Relaxed surfaces of CaAlIO6 (P312)

Miller indices refer to the conventional cell with roughly a = 5.0 Å, c = 5.0 Å. A slab's termination, or an adsorbate's site, needn't be the most stable one. Unless it was free, the lattice is the bulk crystal's, which may come from another functional.

A (0001) slab (6 Al, 6 Ca, 6 I and 36 O atoms), relaxed in r2SCAN:
54
Lattice="4.9994 0 0 0 8.6592 0 0 0 30.2099" pbc="T T F"
Ca 0.03 8.625 7.99
O 1.969 0.017 8.932
O 1.477 6.055 8.918
O 4.053 1.624 8.992
O 1.554 2.623 8.956
O 4.377 4.338 8.992
O 4.018 7.011 8.968
Al 0.015 2.921 10.014
I 0.002 5.737 9.998
Al 2.478 7.181 10.042
I 2.492 1.48 10.057
O 3.128 0.025 11.065
O 0.929 1.582 11.09
O 3.425 2.718 11.092
O 0.677 4.35 11.086
O 3.449 5.934 11.073
O 0.885 7.053 11.065
Ca 2.51 4.358 12.571
Ca 4.988 8.632 12.579
O 4.056 1.603 14.048
O 1.589 2.709 14.049
O 1.866 0.015 14.05
O 4.368 4.348 14.06
O 1.546 5.941 14.063
O 4.073 7.028 14.062
I 2.503 1.443 15.095
Al 0.005 2.886 15.096
I 4.996 5.772 15.115
Al 2.494 7.216 15.114
O 3.131 0.018 16.15
O 0.953 1.612 16.147
O 3.426 2.698 16.147
O 0.634 4.345 16.16
O 3.443 5.933 16.162
O 0.911 7.039 16.161
Ca 4.989 0.028 17.639
Ca 2.511 4.302 17.631
O 1.823 0.02 19.124
O 4.05 1.605 19.137
O 1.614 2.723 19.145
O 4.371 4.355 19.145
O 1.57 5.912 19.12
O 4.074 7.047 19.118
I 2.498 1.408 20.212
Al 0.022 2.852 20.168
I 0.008 5.81 20.153
Al 2.484 7.251 20.196
O 3.122 0.008 21.218
O 3.481 2.682 21.242
O 3.446 5.954 21.218
O 1.022 1.726 21.292
O 0.53 4.347 21.278
O 0.946 6.953 21.254
Ca 2.47 4.296 22.22

A (0001) slab (3 Al, 3 Ca, 3 I and 18 O atoms), relaxed in r2SCAN with the first 9 atoms held:
27
Lattice="4.9994 0 0 -2.4997 4.3296 0 0 0 28.7274" pbc="T T F"
Ca 0 0 12.573
O 1.866 0.018 14.056
O 4.051 1.607 14.056
O 1.582 2.705 14.056
I 2.5 1.443 15.105
Al 0 2.886 15.105
O 3.133 0.018 16.154
O 0.948 1.607 16.154
O 3.417 2.705 16.154
Ca 0 0 7.795
O -0.96 1.704 8.751
O 1.504 2.646 8.751
O -0.544 4.309 8.751
Al 0 2.886 9.889
I 2.5 1.443 9.953
O 0.877 1.583 10.931
O -1.567 2.779 10.931
O 0.691 4.298 10.931
Ca 0 0 17.763
O 1.877 0.022 19.111
O 4.041 1.614 19.111
O 1.58 2.693 19.111
I 2.5 1.443 20.227
Al 0 2.886 20.218
O 3.161 0.017 21.195
O 0.934 1.584 21.195
O 3.405 2.729 21.195

A (10-11) slab (8 Al, 8 Ca, 8 I and 48 O atoms), relaxed in r2SCAN with the first 28 atoms held:
72
Lattice="7.1155 0 0 -3.5126 9.3615 0 0 0 28.1824" pbc="T T F"
O -0.166 3.588 11.893
O -1.922 8.269 11.893
O 3.75 0.73 12.009
O 1.994 5.411 12.009
Al 1.892 0.71 12.437
Al 0.136 5.391 12.437
O 0.034 1.025 12.727
O -1.722 5.706 12.727
Ca 3.693 4.056 12.986
Ca 1.937 8.736 12.986
O 1.972 2.43 13.257
O 0.216 7.11 13.257
I 0.136 2.721 13.534
I -1.621 7.401 13.534
O 5.414 2.708 13.936
O 3.658 7.389 13.936
O 0.437 4.491 14.091
O -1.319 9.172 14.091
O 5.194 0.259 15.184
O 3.437 4.94 15.184
O 0.237 2.082 15.299
O -1.519 6.763 15.299
Al 5.495 2.062 15.728
Al 3.739 6.742 15.728
O 3.637 2.377 16.018
O 1.881 7.058 16.018
Ca 1.937 0.727 16.276
Ca 0.181 5.408 16.276
O 0.535 0.652 8.35
O 3.372 2.336 8.665
O 1.631 7.042 8.674
O 3.623 8.827 8.665
O 5.484 4.238 8.769
Al 3.862 4.059 9.317
O 1.918 4.406 9.374
Al 1.877 8.735 9.383
O 0.042 9.052 9.425
Ca -0.043 2.892 9.564
Ca -1.602 7.322 9.71
O 5.463 1.114 9.953
O 3.775 5.84 9.999
I 3.605 1.417 10.24
I 1.925 6.063 10.236
O 0.08 6.038 10.639
O 1.783 1.377 10.662
O 3.956 3.137 10.928
O 2.235 7.825 10.915
O 5.579 3.785 16.54
O 3.822 8.46 16.551
I 3.734 4.065 16.824
I 1.991 8.752 16.816
O 0.116 8.74 17.145
O 1.906 4.07 17.263
O 5.782 1.161 17.382
O 4.072 5.845 17.36
O 1.729 1.613 18.562
O 3.881 3.437 18.579
O 2.035 8.12 18.574
O -0.018 6.429 18.789
Al 0.096 8.257 18.894
Al 2.052 3.455 19.128
O 0.119 3.69 19.432
O -1.684 8.379 19.358
Ca 3.824 6.643 19.474
Ca 5.482 1.988 19.555
O 3.879 0.34 19.922
O 2.071 5.163 19.856
I 1.867 0.808 20.267
I 0.104 5.328 20.303
O -1.731 5.29 20.494
O 0.04 0.826 20.569
O 2.364 2.593 20.745

A (11-22) slab (6 Al, 6 Ca, 6 I and 36 O atoms), relaxed in r2SCAN:
54
Lattice="7.1155 0 0 0 8.6592 0 0 0 27.5961" pbc="T T F"
O 3.366 7.124 7.356
I 3.562 7.101 9.101
O 5.065 8.45 9.078
O 2.565 0.237 9.342
O 4.899 2.681 9.306
O 4.831 5.769 9.275
O 1.931 6.299 9.512
Ca 0.323 8.292 9.505
Al 4.054 1.129 9.565
O 6.506 4.369 10.837
O 6.784 1.664 10.966
I 5.366 2.931 11.117
Ca 1.755 4.664 11.143
Al 5.204 5.814 11.098
O 6.688 6.995 11.134
O 3.852 7.11 11.086
O 4.048 1.565 11.316
O 4.102 4.28 11.455
O 1.125 8.601 12.56
Al 0.025 1.466 12.82
O 1.446 2.778 12.777
O 5.775 2.768 12.936
O 1.256 5.954 12.928
Ca 3.511 8.567 12.898
O 5.566 6.005 13.04
I 6.987 7.228 12.977
O 5.871 0.05 13.181
O 2.91 4.38 14.415
O 3.215 1.676 14.556
I 1.794 2.899 14.619
O 0.41 1.624 14.668
Ca 5.271 4.238 14.698
O 3.007 7.097 14.66
Al 1.641 5.795 14.776
O 0.22 7.107 14.82
O 0.541 4.271 15.037
O 4.679 8.609 16.141
O 4.734 5.895 16.28
Ca 7.026 0.334 16.453
Al 3.578 1.485 16.498
O 2.093 2.665 16.462
O 4.93 2.78 16.51
I 3.415 7.261 16.479
O 1.998 5.994 16.63
O 2.275 0.04 16.759
Al 4.728 5.459 18.031
O 6.851 1.97 18.084
Ca 1.343 3.962 18.092
O 3.951 1.44 18.321
O 6.216 4.567 18.254
O 3.883 7.01 18.29
I 5.219 2.772 18.495
O 3.716 4.12 18.518
O 5.416 2.794 20.24

A (10-10) slab (3 Al, 3 Ca, 3 I and 18 O atoms), relaxed in r2SCAN with the first 9 atoms held:
27
Lattice="4.9994 0 0 0 5.0633 0 0 0 26.5656" pbc="T T F"
Al 0 2.532 11.84
O 1.582 1.482 12.021
O 3.417 3.581 12.021
O 4.051 1.482 13.119
O 0.948 3.581 13.119
I 2.5 2.532 13.283
Ca 0 0 14.726
O 1.866 1.482 14.708
O 3.133 3.581 14.708
O 3.987 1.62 7.587
O 1.012 3.443 7.587
Al 2.5 2.532 7.902
O 1.508 1.369 8.828
O 3.491 3.695 8.828
I 0 2.532 8.919
O 4.311 1.511 10.324
O 0.688 3.552 10.324
Ca 2.5 0 10.576
Al 2.5 2.532 16.206
O 4.091 1.519 16.303
O 0.909 3.545 16.303
O 1.551 1.468 17.414
O 3.448 3.595 17.414
I 0 2.532 17.686
Ca 2.5 0 18.765
O 4.283 1.432 18.95
O 0.716 3.632 18.95
